Relaxed structures from a DFT study of BH3 adsorbed on Mo(110) precovered with 7.1 F per nm²

They can include metastable forms and reference structures, such as a clean host or a free molecule. Learned potentials proposed many of the starting structures, and made any amorphous part.

A slab (BF8H3Mo64), relaxed in rev-vdW-DF2 with the first 32 atoms held:
76
Lattice="10.9074 0 0 -3.6358 10.2836 0 0 0 22.5" pbc="T T F"
Mo 0 0 6
Mo 2.727 0 6
Mo 5.454 0 6
Mo 8.181 0 6
Mo -0.909 2.571 6
Mo 1.818 2.571 6
Mo 4.545 2.571 6
Mo 7.272 2.571 6
Mo -1.818 5.142 6
Mo 0.909 5.142 6
Mo 3.636 5.142 6
Mo 6.363 5.142 6
Mo -2.727 7.713 6
Mo 0 7.713 6
Mo 2.727 7.713 6
Mo 5.454 7.713 6
Mo 0.909 1.285 8.226
Mo 3.636 1.285 8.226
Mo 6.363 1.285 8.226
Mo 9.089 1.285 8.226
Mo 0 3.856 8.226
Mo 2.727 3.856 8.226
Mo 5.454 3.856 8.226
Mo 8.181 3.856 8.226
Mo -0.909 6.427 8.226
Mo 1.818 6.427 8.226
Mo 4.545 6.427 8.226
Mo 7.272 6.427 8.226
Mo -1.818 8.998 8.226
Mo 0.909 8.998 8.226
Mo 3.636 8.998 8.226
Mo 6.363 8.998 8.226
Mo -0.892 2.582 10.434
Mo 4.539 10.279 10.438
Mo 2.745 0 10.49
Mo 1.831 2.573 10.477
Mo 4.557 2.566 10.489
Mo 7.3 2.569 10.457
Mo -1.806 5.132 10.46
Mo 0.901 5.145 10.481
Mo 3.637 5.134 10.456
Mo 6.373 5.134 10.454
Mo 0.01 7.715 10.502
Mo 2.723 7.688 10.464
Mo 5.449 7.707 10.472
Mo 8.172 7.725 10.479
Mo -3.624 10.281 10.474
Mo 1.834 10.269 10.45
Mo 9.16 1.202 12.597
Mo 6.368 1.251 12.625
Mo 0.913 1.423 12.622
Mo 5.514 3.74 12.624
Mo 2.707 3.939 12.604
Mo 8.09 3.905 12.645
Mo 4.589 6.444 12.622
Mo -1.011 6.497 12.627
Mo 3.702 8.96 12.643
Mo 6.349 9.08 12.617
Mo 3.734 1.154 12.719
Mo 0.055 3.711 12.704
Mo 7.337 6.262 12.656
Mo 2.033 6.373 12.671
Mo -1.854 8.917 12.656
Mo 0.846 9.088 12.694
F 0.333 5.592 14.002
F 3.965 3.191 14.119
F 2.042 8.084 14.124
B 7.756 0.341 14.218
F 2.197 0.913 14.207
F 9.427 3.582 14.225
F -0.563 8.165 14.161
F 5.957 6.479 14.251
F 7.623 8.925 14.25
H 6.712 1.027 14.545
H 8.813 0.937 14.583
H 4.064 9.483 14.714

A slab (BF8H3Mo64), relaxed in rev-vdW-DF2 with the first 32 atoms held:
76
Lattice="10.9074 0 0 -3.6358 10.2836 0 0 0 22.5" pbc="T T F"
Mo 0 0 6
Mo 2.727 0 6
Mo 5.454 0 6
Mo 8.181 0 6
Mo -0.909 2.571 6
Mo 1.818 2.571 6
Mo 4.545 2.571 6
Mo 7.272 2.571 6
Mo -1.818 5.142 6
Mo 0.909 5.142 6
Mo 3.636 5.142 6
Mo 6.363 5.142 6
Mo -2.727 7.713 6
Mo 0 7.713 6
Mo 2.727 7.713 6
Mo 5.454 7.713 6
Mo 0.909 1.285 8.226
Mo 3.636 1.285 8.226
Mo 6.363 1.285 8.226
Mo 9.089 1.285 8.226
Mo 0 3.856 8.226
Mo 2.727 3.856 8.226
Mo 5.454 3.856 8.226
Mo 8.181 3.856 8.226
Mo -0.909 6.427 8.226
Mo 1.818 6.427 8.226
Mo 4.545 6.427 8.226
Mo 7.272 6.427 8.226
Mo -1.818 8.998 8.226
Mo 0.909 8.998 8.226
Mo 3.636 8.998 8.226
Mo 6.363 8.998 8.226
Mo -1.812 5.126 10.443
Mo -2.715 7.705 10.443
Mo 0.002 0.004 10.453
Mo -0.885 2.57 10.463
Mo 1.827 2.574 10.451
Mo 4.559 2.558 10.461
Mo 7.271 2.567 10.483
Mo 0.921 5.136 10.519
Mo 3.626 5.129 10.494
Mo 6.355 5.139 10.487
Mo 0.014 7.697 10.48
Mo 2.752 7.707 10.455
Mo 5.458 7.684 10.461
Mo -0.896 10.274 10.47
Mo 1.845 10.27 10.456
Mo 4.56 10.264 10.45
Mo 3.636 1.312 12.586
Mo 9.111 1.254 12.61
Mo 8.291 3.76 12.65
Mo 5.432 3.875 12.63
Mo 7.374 6.341 12.613
Mo -0.997 6.417 12.647
Mo 1.869 6.448 12.622
Mo -1.852 9.027 12.588
Mo 3.605 9.021 12.626
Mo 6.474 8.966 12.592
Mo 1.029 1.216 12.67
Mo 6.479 1.193 12.674
Mo 2.849 3.66 12.693
Mo -0.124 3.892 12.677
Mo 4.6 6.484 12.691
Mo 1.059 8.919 12.66
F 4.78 0.461 14.129
F 6.658 2.968 14.108
F 1.202 3.135 14.13
F 3.049 5.442 14.077
F 5.908 5.613 14.132
F 0.353 5.66 14.09
F -0.563 8.243 14.076
B 10.435 0.28 14.218
F 4.365 7.969 14.259
H 9.436 1.033 14.531
H 6.61 9.382 14.613
H 0.58 0.745 14.704

A slab (BF8H3Mo64), relaxed in rev-vdW-DF2 with the first 32 atoms held:
76
Lattice="10.9074 0 0 -3.6358 10.2836 0 0 0 22.5" pbc="T T F"
Mo 0 0 6
Mo 2.727 0 6
Mo 5.454 0 6
Mo 8.181 0 6
Mo -0.909 2.571 6
Mo 1.818 2.571 6
Mo 4.545 2.571 6
Mo 7.272 2.571 6
Mo -1.818 5.142 6
Mo 0.909 5.142 6
Mo 3.636 5.142 6
Mo 6.363 5.142 6
Mo -2.727 7.713 6
Mo 0 7.713 6
Mo 2.727 7.713 6
Mo 5.454 7.713 6
Mo 0.909 1.285 8.226
Mo 3.636 1.285 8.226
Mo 6.363 1.285 8.226
Mo 9.089 1.285 8.226
Mo 0 3.856 8.226
Mo 2.727 3.856 8.226
Mo 5.454 3.856 8.226
Mo 8.181 3.856 8.226
Mo -0.909 6.427 8.226
Mo 1.818 6.427 8.226
Mo 4.545 6.427 8.226
Mo 7.272 6.427 8.226
Mo -1.818 8.998 8.226
Mo 0.909 8.998 8.226
Mo 3.636 8.998 8.226
Mo 6.363 8.998 8.226
Mo -0.898 2.539 10.426
Mo 4.554 2.564 10.428
Mo 0.909 5.152 10.411
Mo -2.716 7.695 10.442
Mo 2.738 7.733 10.415
Mo 1.818 10.281 10.447
Mo 2.734 0.004 10.492
Mo 1.825 2.568 10.458
Mo 7.28 2.558 10.501
Mo -1.806 5.124 10.495
Mo 3.64 5.142 10.456
Mo 6.373 5.128 10.502
Mo 0.012 7.719 10.46
Mo 5.454 7.706 10.495
Mo -3.627 10.267 10.509
Mo 4.553 10.276 10.52
Mo 2.834 3.865 12.528
Mo 3.718 1.27 12.608
Mo 6.274 1.323 12.646
Mo 0.09 3.845 12.623
Mo -0.903 6.337 12.627
Mo 1.794 6.401 12.603
Mo 4.511 6.461 12.632
Mo -1.789 8.936 12.606
Mo 9.188 1.317 12.654
Mo 0.933 1.398 12.7
Mo 8.376 3.727 12.693
Mo 5.432 3.908 12.656
Mo 7.283 6.444 12.658
Mo 6.575 8.849 12.683
Mo 0.972 8.909 12.669
Mo 3.511 9.019 12.663
F 10.351 0.331 14.137
F 7.61 0.45 14.052
F 6.738 3.028 14.1
F 8.437 5.5 14.137
F 5.731 5.555 14.12
F 4.816 8.162 14.097
F 2.35 1.329 14.258
B 0.586 5.395 14.31
F -0.424 8.985 14.258
H 1.81 5.852 14.436
H 0.587 4.086 14.452
H -0.014 5.808 15.279

A slab (BF8H3Mo64), relaxed in rev-vdW-DF2 with the first 32 atoms held:
76
Lattice="10.9074 0 0 -3.6358 10.2836 0 0 0 22.5" pbc="T T F"
Mo 0 0 6
Mo 2.727 0 6
Mo 5.454 0 6
Mo 8.181 0 6
Mo -0.909 2.571 6
Mo 1.818 2.571 6
Mo 4.545 2.571 6
Mo 7.272 2.571 6
Mo -1.818 5.142 6
Mo 0.909 5.142 6
Mo 3.636 5.142 6
Mo 6.363 5.142 6
Mo -2.727 7.713 6
Mo 0 7.713 6
Mo 2.727 7.713 6
Mo 5.454 7.713 6
Mo 0.909 1.285 8.226
Mo 3.636 1.285 8.226
Mo 6.363 1.285 8.226
Mo 9.089 1.285 8.226
Mo 0 3.856 8.226
Mo 2.727 3.856 8.226
Mo 5.454 3.856 8.226
Mo 8.181 3.856 8.226
Mo -0.909 6.427 8.226
Mo 1.818 6.427 8.226
Mo 4.545 6.427 8.226
Mo 7.272 6.427 8.226
Mo -1.818 8.998 8.226
Mo 0.909 8.998 8.226
Mo 3.636 8.998 8.226
Mo 6.363 8.998 8.226
Mo 8.175 0 10.441
Mo -0.891 2.58 10.441
Mo 1.83 2.569 10.47
Mo 4.558 2.565 10.49
Mo 7.301 2.566 10.457
Mo -1.813 5.132 10.472
Mo 0.898 5.146 10.491
Mo 3.638 5.131 10.461
Mo 6.38 5.13 10.46
Mo -2.719 7.713 10.476
Mo 0.008 7.71 10.504
Mo 2.729 7.688 10.459
Mo 5.464 7.7 10.473
Mo -3.615 10.281 10.462
Mo -0.882 10.279 10.466
Mo 1.834 10.263 10.454
Mo 6.375 1.249 12.617
Mo 9.165 1.189 12.616
Mo 0.894 1.359 12.596
Mo 5.534 3.743 12.628
Mo 2.692 3.891 12.602
Mo 8.106 3.915 12.643
Mo 4.567 6.423 12.617
Mo -0.952 6.474 12.615
Mo 6.339 9.05 12.563
Mo 3.724 1.163 12.69
Mo 0.053 3.692 12.71
Mo 7.336 6.27 12.717
Mo 2.04 6.365 12.683
Mo 3.716 8.931 12.652
Mo -1.778 8.986 12.657
Mo 0.879 9.053 12.661
F 0.369 5.562 14.012
F 3.926 3.054 14.1
F 2.035 8.07 14.136
F 7.553 8.27 14.079
B 7.738 0.336 14.227
F 2.078 0.569 14.156
F 9.429 3.576 14.233
F -0.591 8.102 14.157
F 5.83 6.155 14.268
H 6.696 1.028 14.542
H 8.791 0.932 14.601
H 4.039 9.485 14.731

A slab (BF8H3Mo64), relaxed in rev-vdW-DF2 with the first 32 atoms held:
76
Lattice="10.9074 0 0 -3.6358 10.2836 0 0 0 22.5" pbc="T T F"
Mo 0 0 6
Mo 2.727 0 6
Mo 5.454 0 6
Mo 8.181 0 6
Mo -0.909 2.571 6
Mo 1.818 2.571 6
Mo 4.545 2.571 6
Mo 7.272 2.571 6
Mo -1.818 5.142 6
Mo 0.909 5.142 6
Mo 3.636 5.142 6
Mo 6.363 5.142 6
Mo -2.727 7.713 6
Mo 0 7.713 6
Mo 2.727 7.713 6
Mo 5.454 7.713 6
Mo 0.909 1.285 8.226
Mo 3.636 1.285 8.226
Mo 6.363 1.285 8.226
Mo 9.089 1.285 8.226
Mo 0 3.856 8.226
Mo 2.727 3.856 8.226
Mo 5.454 3.856 8.226
Mo 8.181 3.856 8.226
Mo -0.909 6.427 8.226
Mo 1.818 6.427 8.226
Mo 4.545 6.427 8.226
Mo 7.272 6.427 8.226
Mo -1.818 8.998 8.226
Mo 0.909 8.998 8.226
Mo 3.636 8.998 8.226
Mo 6.363 8.998 8.226
Mo -0.908 2.567 10.397
Mo 4.538 2.576 10.434
Mo -2.712 7.694 10.429
Mo 2.731 7.709 10.417
Mo 1.836 2.558 10.516
Mo 7.281 2.56 10.484
Mo -1.802 5.118 10.476
Mo 0.925 5.139 10.456
Mo 3.633 5.145 10.451
Mo 6.363 5.134 10.49
Mo 0.019 7.703 10.467
Mo 5.459 7.698 10.494
Mo -0.89 10.271 10.497
Mo 1.801 10.276 10.452
Mo 4.561 10.272 10.512
Mo 7.272 10.271 10.486
Mo 0.832 1.335 12.559
Mo 6.279 1.383 12.598
Mo 8.341 3.743 12.621
Mo 2.778 3.815 12.626
Mo -0.001 3.85 12.65
Mo 5.473 3.932 12.605
Mo 1.844 6.391 12.628
Mo -0.977 6.485 12.648
Mo 4.515 6.452 12.633
Mo -1.814 8.949 12.641
Mo 3.563 8.993 12.624
Mo 9.194 1.268 12.672
Mo 7.353 6.43 12.659
Mo 6.545 8.866 12.698
Mo 1.03 8.968 12.659
Mo 3.79 1.293 12.788
F 1.919 0.295 14.047
F 7.489 0.414 14.024
F 6.773 3.09 14.088
F 5.836 5.594 14.094
F 4.808 8.111 14.09
F 10.051 0.072 14.223
B 0.441 5.492 14.202
F 3.292 2.675 14.333
F 0.752 10.13 14.342
H 0.3 4.303 14.619
H 1.514 6.026 14.611
H -0.571 6.197 14.562

A slab (F8Mo64), relaxed in rev-vdW-DF2 with the first 32 atoms held:
72
Lattice="10.9074 0 0 -3.6358 10.2836 0 0 0 22.5" pbc="T T F"
Mo 0 0 6
Mo 2.727 0 6
Mo 5.454 0 6
Mo 8.181 0 6
Mo -0.909 2.571 6
Mo 1.818 2.571 6
Mo 4.545 2.571 6
Mo 7.272 2.571 6
Mo -1.818 5.142 6
Mo 0.909 5.142 6
Mo 3.636 5.142 6
Mo 6.363 5.142 6
Mo -2.727 7.713 6
Mo 0 7.713 6
Mo 2.727 7.713 6
Mo 5.454 7.713 6
Mo 0.909 1.285 8.226
Mo 3.636 1.285 8.226
Mo 6.363 1.285 8.226
Mo 9.089 1.285 8.226
Mo 0 3.856 8.226
Mo 2.727 3.856 8.226
Mo 5.454 3.856 8.226
Mo 8.181 3.856 8.226
Mo -0.909 6.427 8.226
Mo 1.818 6.427 8.226
Mo 4.545 6.427 8.226
Mo 7.272 6.427 8.226
Mo -1.818 8.998 8.226
Mo 0.909 8.998 8.226
Mo 3.636 8.998 8.226
Mo 6.363 8.998 8.226
Mo 8.198 0.004 10.437
Mo 7.275 2.567 10.448
Mo 3.64 5.135 10.445
Mo 1.828 10.281 10.434
Mo 1.821 2.567 10.473
Mo 4.535 2.57 10.475
Mo 9.991 2.572 10.462
Mo -1.81 5.127 10.453
Mo 0.893 5.148 10.474
Mo 6.365 5.146 10.455
Mo -2.722 7.712 10.501
Mo 0.005 7.716 10.494
Mo 2.734 7.715 10.457
Mo 5.463 7.719 10.48
Mo -3.631 10.28 10.492
Mo -0.912 10.275 10.501
Mo 6.301 1.228 12.538
Mo 5.459 3.734 12.621
Mo 8.012 3.828 12.633
Mo 0.149 3.858 12.65
Mo 7.355 6.246 12.65
Mo 2.046 6.417 12.59
Mo 4.617 6.494 12.616
Mo -1.841 8.888 12.643
Mo 3.676 8.99 12.601
Mo 3.699 1.117 12.672
Mo 9.21 1.275 12.676
Mo 0.862 1.452 12.66
Mo 2.691 4.01 12.65
Mo -1.054 6.382 12.722
Mo 0.825 9.074 12.711
Mo 6.276 9.167 12.675
F -0.537 8.032 14.143
F 2.124 8.143 14.11
F 2.269 1.234 14.226
F 8.6 2.57 14.238
F 4.045 3.677 14.22
F 5.977 6.513 14.234
F 7.665 8.988 14.237
F -0.419 5.087 14.265
